Relaxed structures from a DFT study of S substituting for Al at the coincidence interface of IrAl(110) with Ta-terminated WC-type TaN(0001)

They can include metastable forms and reference structures, such as a clean host or a free molecule. Learned potentials proposed many of the starting structures, and made any amorphous part.

A periodic cell (Al53Ir54N48STa64), relaxed in r2SCAN with the first 50 atoms held:
220
Lattice="8.9807 4.2335 0 -8.9807 8.4671 0 -0.5475 1.3397 24.128" pbc="T T T"
Ir -3.8 4.729 0.184
Ir -0.781 4.679 0.174
Ir 2.305 4.663 0.249
Al 0.721 6.828 0.224
Al 3.76 6.801 0.234
Al -5.242 6.853 0.241
Al -2.272 6.851 0.223
Ir -0.743 9.007 0.238
Ir 2.211 8.989 0.209
Al -2.178 2.548 0.258
Al 0.869 2.566 0.292
Al 3.873 2.607 0.28
Ir 5.349 4.683 0.311
Ir 8.356 4.711 0.299
Ir -6.637 8.971 0.268
Ir -3.69 8.994 0.253
Al -2.155 11.092 0.263
Al 0.787 11.089 0.253
N 6.431 4.882 20.532
N 3.621 5.139 20.525
N 0.834 5.423 20.512
N -1.95 5.707 20.502
N -4.744 5.977 20.511
N 5.324 7.54 20.527
N 2.542 7.819 20.501
N -0.244 8.087 20.492
N -3.048 8.346 20.498
N -5.87 8.606 20.514
N 1.433 10.465 20.53
N -1.383 10.711 20.544
N 0.279 13.097 20.529
N 1.943 2.751 20.558
N -0.867 3.027 20.556
N -4.211 10.957 20.553
Ta -1.684 7.385 21.946
Ta 0.398 1.987 22.042
Ta 4.907 4.146 22.007
Ta 2.093 4.402 21.99
Ta -0.686 4.708 21.983
Ta -3.432 4.993 21.979
Ta 6.559 6.486 22.028
Ta 3.816 6.78 21.996
Ta 1.089 7.094 21.966
Ta -4.498 7.653 21.966
Ta -7.346 7.911 21.991
Ta 2.78 9.493 21.986
Ta -0.026 9.739 22.005
Ta -2.857 9.975 22.02
Ta -5.717 10.211 22.03
Ta -1.227 12.38 22.002
Al -2.221 4.702 2.298
Al 0.785 4.705 2.305
Al 0.783 8.947 2.347
Al 3.766 8.94 2.32
Ir -0.689 2.587 2.398
Ir 2.318 2.582 2.431
Al 3.799 4.708 2.355
Al 6.805 4.711 2.395
Ir -6.689 6.843 2.419
Ir -3.708 6.839 2.383
Ir -0.72 6.826 2.358
Ir 2.276 6.825 2.363
Ir 5.281 6.825 2.38
Al -8.161 8.947 2.408
Al -5.173 8.952 2.399
Al -2.194 8.952 2.374
Ir -0.688 11.071 2.445
Ir -3.672 11.056 2.453
Al -2.19 2.602 4.479
Al 0.811 2.602 4.5
Al 3.809 2.598 4.532
Ir -3.691 4.721 4.458
Ir -0.694 4.719 4.455
Ir 2.304 4.714 4.485
Ir 5.297 4.716 4.513
Ir 8.291 4.718 4.528
Al -5.188 6.832 4.501
Al -2.194 6.829 4.474
Al 0.8 6.827 4.463
Al 3.796 6.83 4.47
Ir -6.679 8.948 4.537
Ir -3.684 8.941 4.523
Ir -0.692 8.94 4.495
Ir 2.298 8.946 4.481
Al -2.184 11.063 4.534
Al 0.8 11.064 4.526
Ir -0.686 2.616 6.581
Ir 2.302 2.603 6.626
Al -2.178 4.721 6.573
Al 0.811 4.722 6.584
Al 3.814 4.718 6.625
Al 6.791 4.715 6.636
Ir -6.677 6.83 6.622
Ir -3.679 6.831 6.592
Ir -0.683 6.84 6.567
Ir 2.314 6.832 6.574
Ir 5.308 6.847 6.572
Al -5.182 8.95 6.642
Al -2.184 8.953 6.626
Al 0.813 8.95 6.604
Al 3.815 8.951 6.584
Ir -3.681 11.059 6.64
Ir -0.694 11.053 6.63
Al -8.188 8.947 6.651
Ir -0.674 4.749 8.649
Al -2.134 2.578 8.717
Ir -3.654 4.725 8.659
Ir 2.296 4.734 8.7
Ir 5.267 4.723 8.692
Ir 8.303 4.71 8.696
Al -2.159 6.843 8.715
Al 0.836 6.844 8.704
Al 3.833 6.839 8.715
Ir -6.682 8.949 8.739
Ir -3.677 8.947 8.712
Ir -0.674 8.941 8.694
Ir 2.338 8.936 8.677
Al 0.786 2.601 8.765
Al 3.779 2.6 8.789
Al -5.161 6.835 8.755
Al 0.805 11.066 8.796
Al -2.193 11.102 8.879
Al -2.119 4.796 10.847
Ir -3.607 6.825 10.819
Ir -0.599 6.861 10.829
Ir 5.405 6.927 10.785
Al -2.153 8.912 10.845
Al 0.911 8.924 10.816
Al -8.314 8.955 10.849
Al 3.906 8.955 10.832
Ir 2.211 2.636 10.919
Ir -0.678 2.764 10.879
Al 3.749 4.705 10.867
Al 0.807 4.763 10.859
Ir -6.627 6.782 10.864
Ir 2.377 6.859 10.86
Al -5.237 8.906 10.868
Ir -3.841 10.933 10.946
Ir -0.643 10.924 10.947
S 6.317 4.919 11.566
Ta 0.525 2.074 13.235
Ta 3.829 6.779 13.227
Ta 0.966 7.006 13.207
Ta -1.859 7.263 13.222
Ta 2.656 9.429 13.248
Ta 2.198 4.464 13.264
Ta -0.656 4.711 13.255
Ta -3.508 4.932 13.251
Ta 6.674 6.6 13.281
Ta -4.618 7.558 13.252
Ta -7.351 7.888 13.26
Ta -0.142 9.727 13.253
Ta -2.906 10.002 13.271
Ta -5.658 10.264 13.269
Ta -1.141 12.409 13.261
Ta 4.969 4.159 13.367
N 1.985 2.784 14.727
N -0.823 3.042 14.727
N 6.474 4.906 14.749
N 0.836 5.417 14.73
N -1.991 5.669 14.724
N -4.803 5.928 14.723
N 5.318 7.526 14.732
N 2.506 7.773 14.687
N -0.309 8.043 14.69
N -3.105 8.318 14.721
N -5.893 8.601 14.743
N -8.689 8.874 14.737
N 1.388 10.444 14.719
N -1.396 10.726 14.733
N 3.654 5.162 14.767
N -4.196 10.968 14.768
Ta 0.475 2.066 16.175
Ta 4.966 4.179 16.205
Ta 2.153 4.442 16.176
Ta -0.658 4.705 16.165
Ta -3.469 4.965 16.163
Ta 6.647 6.561 16.183
Ta 3.832 6.821 16.167
Ta 1.023 7.084 16.15
Ta -1.783 7.349 16.154
Ta -4.588 7.614 16.166
Ta -7.39 7.884 16.174
Ta 2.704 9.464 16.159
Ta -0.095 9.732 16.164
Ta -2.894 9.996 16.179
Ta -5.704 10.265 16.187
Ta -1.208 12.387 16.181
N 1.961 2.771 17.639
N -0.844 3.035 17.635
N 6.458 4.889 17.645
N 3.643 5.152 17.64
N 0.838 5.416 17.622
N -1.967 5.681 17.615
N -4.773 5.947 17.616
N 5.328 7.533 17.628
N 2.524 7.799 17.614
N -0.278 8.066 17.608
N -3.084 8.33 17.616
N -5.892 8.594 17.628
N -8.698 8.86 17.636
N 1.405 10.449 17.62
N -1.399 10.713 17.63
N -4.208 10.972 17.643
Ta 0.463 2.061 19.098
Ta 4.954 4.174 19.101
Ta 2.145 4.438 19.088
Ta -0.656 4.706 19.078
Ta -3.457 4.975 19.073
Ta 6.637 6.559 19.094
Ta 3.835 6.825 19.079
Ta 1.037 7.094 19.062
Ta -1.763 7.361 19.058
Ta -4.57 7.626 19.071
Ta -7.382 7.889 19.087
Ta 2.723 9.478 19.072
Ta -0.079 9.744 19.077
Ta -2.889 10.004 19.089
Ta -5.704 10.264 19.096
Ta -1.214 12.382 19.097

A periodic cell (Al53Ir54N48STa64), relaxed in r2SCAN with the first 50 atoms held:
220
Lattice="8.9807 4.2335 0 -8.9807 8.4671 0 -0.5475 1.3397 24.128" pbc="T T T"
Ir -3.8 4.729 0.184
Ir -0.781 4.679 0.174
Ir 2.305 4.663 0.249
Al 0.721 6.828 0.224
Al 3.76 6.801 0.234
Al -5.242 6.853 0.241
Al -2.272 6.851 0.223
Ir -0.743 9.007 0.238
Ir 2.211 8.989 0.209
Al -2.178 2.548 0.258
Al 0.869 2.566 0.292
Al 3.873 2.607 0.28
Ir 5.349 4.683 0.311
Ir 8.356 4.711 0.299
Ir -6.637 8.971 0.268
Ir -3.69 8.994 0.253
Al -2.155 11.092 0.263
Al 0.787 11.089 0.253
N 6.431 4.882 20.532
N 3.621 5.139 20.525
N 0.834 5.423 20.512
N -1.95 5.707 20.502
N -4.744 5.977 20.511
N 5.324 7.54 20.527
N 2.542 7.819 20.501
N -0.244 8.087 20.492
N -3.048 8.346 20.498
N -5.87 8.606 20.514
N 1.433 10.465 20.53
N -1.383 10.711 20.544
N 0.279 13.097 20.529
N 1.943 2.751 20.558
N -0.867 3.027 20.556
N -4.211 10.957 20.553
Ta -1.684 7.385 21.946
Ta 0.398 1.987 22.042
Ta 4.907 4.146 22.007
Ta 2.093 4.402 21.99
Ta -0.686 4.708 21.983
Ta -3.432 4.993 21.979
Ta 6.559 6.486 22.028
Ta 3.816 6.78 21.996
Ta 1.089 7.094 21.966
Ta -4.498 7.653 21.966
Ta -7.346 7.911 21.991
Ta 2.78 9.493 21.986
Ta -0.026 9.739 22.005
Ta -2.857 9.975 22.02
Ta -5.717 10.211 22.03
Ta -1.227 12.38 22.002
Al -2.231 4.685 2.3
Al 0.773 4.688 2.305
Al 0.772 8.932 2.345
Al 3.757 8.924 2.32
Ir -0.701 2.57 2.404
Ir 2.305 2.566 2.432
Al 3.786 4.693 2.354
Al 6.794 4.696 2.394
Ir -6.699 6.828 2.416
Ir -3.717 6.822 2.387
Ir -0.733 6.81 2.362
Ir 2.263 6.81 2.363
Ir 5.27 6.81 2.383
Al -8.172 8.932 2.407
Al -5.184 8.936 2.397
Al -2.205 8.937 2.374
Ir -0.7 11.055 2.445
Ir -3.684 11.041 2.454
Al -2.208 2.571 4.485
Al 0.787 2.571 4.506
Al 3.78 2.571 4.529
Ir -3.71 4.689 4.47
Ir -0.718 4.687 4.468
Ir 2.276 4.687 4.484
Ir 5.272 4.688 4.513
Ir 8.27 4.685 4.531
Al -5.21 6.803 4.501
Al -2.22 6.802 4.476
Al 0.775 6.803 4.459
Al 3.774 6.804 4.464
Ir -6.698 8.917 4.536
Ir -3.708 8.916 4.526
Ir -0.717 8.919 4.5
Ir 2.275 8.925 4.476
Al -2.207 11.036 4.533
Al 0.783 11.037 4.522
Ir -0.713 2.552 6.603
Ir 2.268 2.556 6.627
Al -2.202 4.678 6.585
Al 0.778 4.68 6.588
Al 3.76 4.681 6.612
Al 6.764 4.677 6.626
Ir -6.711 6.792 6.627
Ir -3.717 6.797 6.598
Ir -0.72 6.809 6.566
Ir 2.277 6.811 6.556
Ir 5.274 6.795 6.579
Al -8.208 8.911 6.647
Al -5.216 8.912 6.644
Al -2.221 8.915 6.628
Al 0.778 8.916 6.607
Al 3.774 8.915 6.581
Ir -3.717 11.031 6.641
Ir -0.72 11.022 6.642
Ir -0.733 4.68 8.64
Al -2.209 2.564 8.739
Ir -3.714 4.665 8.655
Ir 2.294 4.692 8.659
Ir 5.267 4.684 8.711
Ir 8.244 4.672 8.735
Al -2.216 6.787 8.704
Al 0.793 6.768 8.665
Al 3.787 6.793 8.693
Ir -6.735 8.905 8.74
Ir -3.729 8.908 8.734
Ir -0.721 8.894 8.717
Ir 2.282 8.898 8.686
Al 0.759 2.604 8.821
Al 3.735 2.556 8.799
Al -5.213 6.792 8.77
Al -2.239 11.014 8.805
Al 0.757 11.015 8.81
Al -2.192 4.644 10.787
Al 3.734 4.652 10.82
Ir -3.649 6.757 10.814
Ir -0.68 6.769 10.785
Ir 2.349 6.823 10.821
Al 0.83 8.889 10.827
Al 3.856 8.925 10.822
Ir -0.797 2.533 10.924
Al 6.684 4.694 10.881
Ir -6.707 6.744 10.887
Ir 5.25 6.821 10.864
Al -8.286 8.892 10.877
Al -5.26 8.896 10.88
Al -2.218 8.869 10.864
Ir -3.792 11.041 10.926
Ir -0.806 10.993 10.945
Ir 2.213 2.531 10.956
S 0.809 5.12 11.457
Ta 0.539 2.053 13.247
Ta -0.694 4.682 13.246
Ta -3.499 4.941 13.227
Ta 6.669 6.533 13.232
Ta 3.814 6.79 13.226
Ta 0.966 7.083 13.238
Ta -1.832 7.319 13.234
Ta 5.037 4.225 13.275
Ta 2.206 4.446 13.277
Ta -4.561 7.601 13.256
Ta -7.3 7.911 13.284
Ta 2.676 9.452 13.265
Ta -0.101 9.769 13.269
Ta -2.849 10.042 13.272
Ta -5.623 10.287 13.271
Ta -1.116 12.439 13.292
N 2.001 2.793 14.729
N -0.826 3.038 14.714
N 3.666 5.169 14.739
N 0.837 5.425 14.72
N -1.982 5.682 14.714
N -4.783 5.945 14.718
N 5.324 7.522 14.7
N 2.509 7.796 14.706
N -0.295 8.081 14.716
N -3.076 8.351 14.728
N 1.414 10.472 14.737
N -1.376 10.753 14.745
N -4.171 11.013 14.742
N 6.491 4.915 14.751
N -5.859 8.625 14.752
N -8.655 8.889 14.761
Ta 0.485 2.078 16.179
Ta 4.977 4.194 16.183
Ta 2.161 4.455 16.172
Ta -0.651 4.713 16.158
Ta -3.46 4.975 16.153
Ta 6.653 6.571 16.171
Ta 3.84 6.831 16.161
Ta 1.031 7.095 16.158
Ta -1.771 7.362 16.157
Ta -4.57 7.629 16.169
Ta -7.37 7.901 16.186
Ta 2.719 9.477 16.166
Ta -0.081 9.749 16.174
Ta -2.881 10.017 16.179
Ta -5.685 10.283 16.184
Ta -1.194 12.401 16.19
N 1.971 2.78 17.638
N -0.839 3.043 17.631
N 6.462 4.898 17.641
N 3.652 5.159 17.631
N 0.843 5.423 17.617
N -1.961 5.687 17.61
N -4.762 5.955 17.614
N 5.334 7.54 17.62
N 2.532 7.807 17.615
N -0.271 8.075 17.612
N -3.074 8.341 17.617
N -5.878 8.606 17.631
N -8.688 8.871 17.642
N 1.415 10.459 17.627
N -1.391 10.724 17.635
N -4.198 10.986 17.639
Ta 0.467 2.066 19.098
Ta 4.957 4.179 19.097
Ta 2.149 4.442 19.086
Ta -0.653 4.71 19.075
Ta -3.452 4.979 19.071
Ta 6.64 6.563 19.09
Ta 3.839 6.829 19.077
Ta 1.041 7.098 19.064
Ta -1.759 7.365 19.06
Ta -4.564 7.63 19.072
Ta -7.376 7.894 19.09
Ta 2.729 9.483 19.074
Ta -0.075 9.749 19.081
Ta -2.884 10.009 19.089
Ta -5.699 10.27 19.096
Ta -1.211 12.387 19.099

A periodic cell (Al53Ir54N48STa64), relaxed in r2SCAN with the first 50 atoms held:
220
Lattice="8.9807 4.2335 0 -8.9807 8.4671 0 -0.5475 1.3397 24.128" pbc="T T T"
Ir -3.8 4.729 0.184
Ir -0.781 4.679 0.174
Ir 2.305 4.663 0.249
Al 0.721 6.828 0.224
Al 3.76 6.801 0.234
Al -5.242 6.853 0.241
Al -2.272 6.851 0.223
Ir -0.743 9.007 0.238
Ir 2.211 8.989 0.209
Al -2.178 2.548 0.258
Al 0.869 2.566 0.292
Al 3.873 2.607 0.28
Ir 5.349 4.683 0.311
Ir 8.356 4.711 0.299
Ir -6.637 8.971 0.268
Ir -3.69 8.994 0.253
Al -2.155 11.092 0.263
Al 0.787 11.089 0.253
N 6.431 4.882 20.532
N 3.621 5.139 20.525
N 0.834 5.423 20.512
N -1.95 5.707 20.502
N -4.744 5.977 20.511
N 5.324 7.54 20.527
N 2.542 7.819 20.501
N -0.244 8.087 20.492
N -3.048 8.346 20.498
N -5.87 8.606 20.514
N 1.433 10.465 20.53
N -1.383 10.711 20.544
N 0.279 13.097 20.529
N 1.943 2.751 20.558
N -0.867 3.027 20.556
N -4.211 10.957 20.553
Ta -1.684 7.385 21.946
Ta 0.398 1.987 22.042
Ta 4.907 4.146 22.007
Ta 2.093 4.402 21.99
Ta -0.686 4.708 21.983
Ta -3.432 4.993 21.979
Ta 6.559 6.486 22.028
Ta 3.816 6.78 21.996
Ta 1.089 7.094 21.966
Ta -4.498 7.653 21.966
Ta -7.346 7.911 21.991
Ta 2.78 9.493 21.986
Ta -0.026 9.739 22.005
Ta -2.857 9.975 22.02
Ta -5.717 10.211 22.03
Ta -1.227 12.38 22.002
Al -2.231 4.699 2.301
Al 0.774 4.702 2.304
Al 0.775 8.946 2.347
Al 3.758 8.938 2.321
Ir -0.7 2.585 2.402
Ir 2.307 2.58 2.427
Al 3.79 4.707 2.352
Al 6.797 4.711 2.394
Ir -6.697 6.843 2.418
Ir -3.715 6.836 2.388
Ir -0.731 6.824 2.365
Ir 2.266 6.823 2.363
Ir 5.272 6.823 2.383
Al -8.17 8.947 2.408
Al -5.182 8.951 2.397
Al -2.202 8.951 2.375
Ir -0.697 11.07 2.448
Ir -3.679 11.056 2.452
Al -2.208 2.598 4.487
Al 0.791 2.598 4.504
Al 3.788 2.596 4.525
Ir -3.709 4.713 4.472
Ir -0.715 4.71 4.467
Ir 2.283 4.705 4.475
Ir 5.279 4.71 4.514
Ir 8.272 4.718 4.535
Al -5.205 6.831 4.502
Al -2.214 6.826 4.481
Al 0.783 6.824 4.461
Al 3.778 6.827 4.467
Ir -3.701 8.946 4.525
Ir -0.71 8.943 4.505
Ir 2.279 8.947 4.481
Ir -6.694 8.95 4.532
Al -2.202 11.064 4.534
Al 0.785 11.066 4.523
Ir -0.71 2.6 6.609
Ir 2.283 2.598 6.625
Al -2.209 4.717 6.585
Al 0.797 4.715 6.578
Al 3.777 4.718 6.61
Al 6.765 4.718 6.641
Ir -6.707 6.843 6.612
Ir -3.709 6.843 6.594
Ir -0.705 6.833 6.573
Ir 2.288 6.821 6.556
Ir 5.277 6.824 6.586
Al -5.209 8.947 6.647
Al -2.215 8.95 6.626
Al -8.204 8.951 6.649
Al 0.79 8.95 6.607
Al 3.785 8.951 6.585
Ir -3.712 11.067 6.65
Ir -0.723 11.069 6.644
Ir -3.666 4.732 8.627
Ir 2.264 8.948 8.634
Al -2.207 2.626 8.744
Ir -0.672 4.734 8.658
Ir 2.293 4.733 8.687
Ir 5.258 4.75 8.741
Al -2.173 6.836 8.7
Al 0.819 6.846 8.7
Al 3.774 6.885 8.718
Ir -3.717 8.943 8.742
Ir -0.724 8.948 8.704
Ir -6.72 8.957 8.741
Al 0.78 2.606 8.77
Al 3.756 2.6 8.801
Ir 8.238 4.729 8.758
Al -5.233 6.808 8.768
Al -2.245 11.068 8.821
Al 0.748 11.07 8.793
Al -2.075 4.788 10.799
Ir -3.624 6.811 10.775
Ir -0.615 6.865 10.827
Al 0.881 8.945 10.762
Ir -0.739 2.689 10.89
Ir 2.21 2.658 10.919
Al 0.812 4.771 10.864
Al 3.745 4.761 10.883
Al 6.683 4.793 10.903
Ir 2.322 6.834 10.855
Ir -6.797 6.884 10.869
Ir 5.261 7.011 10.877
Al -5.233 8.944 10.884
Al -2.186 8.925 10.856
Al -8.276 8.967 10.902
Ir -3.805 11.11 10.943
Ir -0.816 11.056 10.95
S 4.11 9.096 11.332
Ta -0.669 4.704 13.246
Ta 6.679 6.521 13.24
Ta 3.816 6.741 13.246
Ta 0.961 7.015 13.204
Ta -1.857 7.286 13.226
Ta 2.675 9.398 13.235
Ta -0.101 9.728 13.246
Ta 0.529 2.066 13.253
Ta 5.04 4.195 13.3
Ta 2.193 4.46 13.268
Ta -3.49 4.919 13.267
Ta -4.59 7.605 13.258
Ta -7.324 7.885 13.284
Ta -2.862 10.017 13.269
Ta -5.642 10.282 13.268
Ta -1.125 12.41 13.299
N 1.992 2.786 14.726
N -0.825 3.031 14.712
N 3.669 5.155 14.747
N 0.837 5.416 14.72
N -1.977 5.678 14.731
N -4.79 5.927 14.725
N 5.335 7.509 14.72
N 2.509 7.769 14.704
N -0.304 8.052 14.689
N -3.088 8.335 14.728
N 1.404 10.444 14.72
N -1.38 10.728 14.732
N -4.181 10.998 14.742
N 6.492 4.902 14.756
N -5.874 8.612 14.753
N -8.664 8.878 14.758
Ta 0.484 2.067 16.179
Ta 4.976 4.183 16.189
Ta 2.16 4.445 16.171
Ta -0.651 4.704 16.16
Ta -3.46 4.965 16.165
Ta 6.655 6.56 16.177
Ta 3.841 6.82 16.167
Ta 1.029 7.086 16.15
Ta -1.775 7.353 16.156
Ta -4.576 7.618 16.17
Ta -7.375 7.887 16.182
Ta 2.714 9.464 16.159
Ta -0.086 9.733 16.163
Ta -2.886 10.004 16.176
Ta -5.691 10.272 16.183
Ta -1.196 12.387 16.19
N 1.969 2.774 17.637
N -0.839 3.036 17.633
N 6.462 4.89 17.644
N 3.65 5.151 17.634
N 0.842 5.416 17.619
N -1.961 5.681 17.614
N -4.766 5.948 17.614
N 5.334 7.532 17.626
N 2.53 7.799 17.613
N -0.272 8.068 17.608
N -3.077 8.334 17.616
N -5.883 8.598 17.63
N -8.69 8.863 17.64
N 1.412 10.448 17.621
N -1.392 10.714 17.63
N -4.201 10.977 17.639
Ta 0.467 2.062 19.099
Ta 4.957 4.175 19.099
Ta 2.148 4.438 19.086
Ta -0.653 4.706 19.077
Ta -3.453 4.976 19.073
Ta 6.64 6.559 19.093
Ta 3.838 6.825 19.078
Ta 1.04 7.094 19.062
Ta -1.759 7.362 19.059
Ta -4.566 7.627 19.072
Ta -7.378 7.889 19.089
Ta 2.727 9.479 19.073
Ta -0.076 9.744 19.078
Ta -2.886 10.005 19.088
Ta -5.7 10.266 19.096
Ta -1.211 12.382 19.099

A periodic cell (Al53Ir54N48STa64), relaxed in r2SCAN with the first 50 atoms held:
220
Lattice="8.9807 4.2335 0 -8.9807 8.4671 0 -0.5475 1.3397 24.128" pbc="T T T"
Ir -3.8 4.729 0.184
Ir -0.781 4.679 0.174
Ir 2.305 4.663 0.249
Al 0.721 6.828 0.224
Al 3.76 6.801 0.234
Al -5.242 6.853 0.241
Al -2.272 6.851 0.223
Ir -0.743 9.007 0.238
Ir 2.211 8.989 0.209
Al -2.178 2.548 0.258
Al 0.869 2.566 0.292
Al 3.873 2.607 0.28
Ir 5.349 4.683 0.311
Ir 8.356 4.711 0.299
Ir -6.637 8.971 0.268
Ir -3.69 8.994 0.253
Al -2.155 11.092 0.263
Al 0.787 11.089 0.253
N 6.431 4.882 20.532
N 3.621 5.139 20.525
N 0.834 5.423 20.512
N -1.95 5.707 20.502
N -4.744 5.977 20.511
N 5.324 7.54 20.527
N 2.542 7.819 20.501
N -0.244 8.087 20.492
N -3.048 8.346 20.498
N -5.87 8.606 20.514
N 1.433 10.465 20.53
N -1.383 10.711 20.544
N 0.279 13.097 20.529
N 1.943 2.751 20.558
N -0.867 3.027 20.556
N -4.211 10.957 20.553
Ta -1.684 7.385 21.946
Ta 0.398 1.987 22.042
Ta 4.907 4.146 22.007
Ta 2.093 4.402 21.99
Ta -0.686 4.708 21.983
Ta -3.432 4.993 21.979
Ta 6.559 6.486 22.028
Ta 3.816 6.78 21.996
Ta 1.089 7.094 21.966
Ta -4.498 7.653 21.966
Ta -7.346 7.911 21.991
Ta 2.78 9.493 21.986
Ta -0.026 9.739 22.005
Ta -2.857 9.975 22.02
Ta -5.717 10.211 22.03
Ta -1.227 12.38 22.002
Al -2.23 4.689 2.298
Al 0.775 4.691 2.304
Al 0.773 8.935 2.346
Al 3.756 8.928 2.318
Ir -0.698 2.573 2.401
Ir 2.307 2.567 2.431
Al 3.788 4.694 2.353
Al 6.796 4.697 2.394
Ir -6.698 6.831 2.416
Ir -3.716 6.826 2.383
Ir -0.73 6.812 2.362
Ir 2.264 6.812 2.361
Ir 5.271 6.813 2.379
Al -8.171 8.934 2.408
Al -5.182 8.938 2.396
Al -2.204 8.939 2.374
Ir -0.699 11.057 2.448
Ir -3.681 11.042 2.452
Al -2.206 2.577 4.476
Al 0.793 2.575 4.506
Al 3.787 2.573 4.526
Ir -3.709 4.698 4.458
Ir -0.712 4.691 4.466
Ir 2.279 4.69 4.482
Ir 5.275 4.692 4.509
Ir 8.271 4.693 4.532
Al -5.206 6.808 4.5
Al -2.216 6.806 4.476
Al 0.777 6.805 4.46
Al 3.773 6.81 4.459
Ir -6.695 8.92 4.534
Ir -3.703 8.918 4.523
Ir -0.714 8.921 4.504
Ir 2.276 8.929 4.476
Al -2.206 11.041 4.537
Al 0.783 11.042 4.525
Ir -0.713 2.566 6.598
Ir 2.28 2.558 6.623
Al -2.209 4.688 6.569
Al 0.792 4.684 6.595
Al 3.771 4.684 6.606
Al 6.756 4.683 6.634
Ir -6.704 6.796 6.626
Ir -3.71 6.803 6.595
Ir -0.715 6.805 6.575
Ir 2.28 6.815 6.555
Ir 5.275 6.815 6.557
Al -8.202 8.914 6.643
Al -5.21 8.918 6.645
Al -2.215 8.92 6.629
Al 0.783 8.922 6.607
Al 3.782 8.922 6.58
Ir -3.716 11.029 6.638
Ir -0.719 11.033 6.643
Al -2.216 2.567 8.712
Ir -3.696 4.684 8.651
Ir -0.725 4.685 8.658
Ir 2.252 4.688 8.659
Ir 5.283 4.69 8.678
Ir 8.252 4.678 8.737
Al -2.198 6.802 8.723
Al 0.793 6.793 8.686
Al 3.791 6.774 8.658
Ir -6.721 8.908 8.739
Ir -3.726 8.91 8.72
Ir -0.71 8.906 8.712
Ir 2.296 8.899 8.683
Al 0.768 2.567 8.763
Al -5.206 6.795 8.765
Al -2.247 11.022 8.816
Al 0.77 11.022 8.808
Al 3.747 2.604 8.851
Al -2.163 4.716 10.845
Al 0.766 4.652 10.81
Al 6.684 4.66 10.85
Ir -3.644 6.771 10.813
Ir -0.627 6.789 10.816
Ir 2.322 6.794 10.785
Ir 5.271 6.859 10.813
Al 0.855 8.869 10.824
Al 3.858 8.934 10.828
Ir 2.149 2.512 10.944
Ir -0.792 2.611 10.875
Ir -6.701 6.733 10.891
Al -8.297 8.911 10.882
Al -5.253 8.87 10.871
Al -2.202 8.874 10.854
Ir -0.778 10.993 10.942
Ir -3.769 10.941 10.966
S 3.786 5.102 11.504
Ta 0.528 2.064 13.24
Ta -0.656 4.707 13.236
Ta 6.676 6.547 13.226
Ta 0.968 7.039 13.207
Ta -1.835 7.286 13.224
Ta 5.054 4.187 13.315
Ta 2.174 4.453 13.261
Ta -3.503 4.947 13.25
Ta 3.831 6.857 13.274
Ta -4.575 7.591 13.261
Ta -7.316 7.916 13.281
Ta 2.67 9.466 13.27
Ta -0.107 9.757 13.259
Ta -2.856 10.015 13.276
Ta -5.638 10.279 13.257
Ta -1.128 12.425 13.295
N 1.993 2.794 14.72
N -0.83 3.038 14.705
N 3.668 5.17 14.736
N 0.842 5.424 14.719
N -1.98 5.678 14.717
N -4.786 5.948 14.73
N 5.337 7.532 14.724
N 2.505 7.804 14.717
N -0.293 8.064 14.694
N -3.082 8.339 14.73
N 1.406 10.469 14.738
N -1.378 10.741 14.747
N -4.176 10.996 14.746
N 6.489 4.909 14.757
N -5.869 8.619 14.754
N -8.664 8.889 14.755
Ta 0.482 2.077 16.177
Ta 4.975 4.191 16.189
Ta 2.162 4.453 16.168
Ta -0.651 4.711 16.155
Ta -3.459 4.975 16.162
Ta 6.654 6.569 16.172
Ta 3.841 6.83 16.173
Ta 1.031 7.094 16.152
Ta -1.771 7.358 16.155
Ta -4.573 7.628 16.172
Ta -7.375 7.899 16.184
Ta 2.716 9.477 16.17
Ta -0.083 9.744 16.171
Ta -2.884 10.011 16.182
Ta -5.69 10.279 16.18
Ta -1.195 12.396 16.192
N 1.97 2.78 17.636
N -0.84 3.042 17.63
N 6.462 4.897 17.643
N 3.65 5.158 17.633
N 0.843 5.421 17.617
N -1.959 5.686 17.612
N -4.763 5.955 17.619
N 5.336 7.538 17.626
N 2.53 7.806 17.618
N -0.271 8.072 17.61
N -3.075 8.338 17.618
N -5.882 8.605 17.631
N -8.69 8.87 17.642
N 1.412 10.457 17.627
N -1.391 10.721 17.634
N -4.201 10.983 17.64
Ta 0.467 2.066 19.097
Ta 4.957 4.178 19.098
Ta 2.149 4.441 19.085
Ta -0.652 4.709 19.075
Ta -3.452 4.979 19.073
Ta 6.641 6.562 19.092
Ta 3.839 6.828 19.079
Ta 1.04 7.097 19.064
Ta -1.759 7.364 19.059
Ta -4.565 7.63 19.073
Ta -7.378 7.894 19.09
Ta 2.728 9.482 19.076
Ta -0.075 9.747 19.081
Ta -2.885 10.008 19.089
Ta -5.7 10.269 19.095
Ta -1.211 12.386 19.099
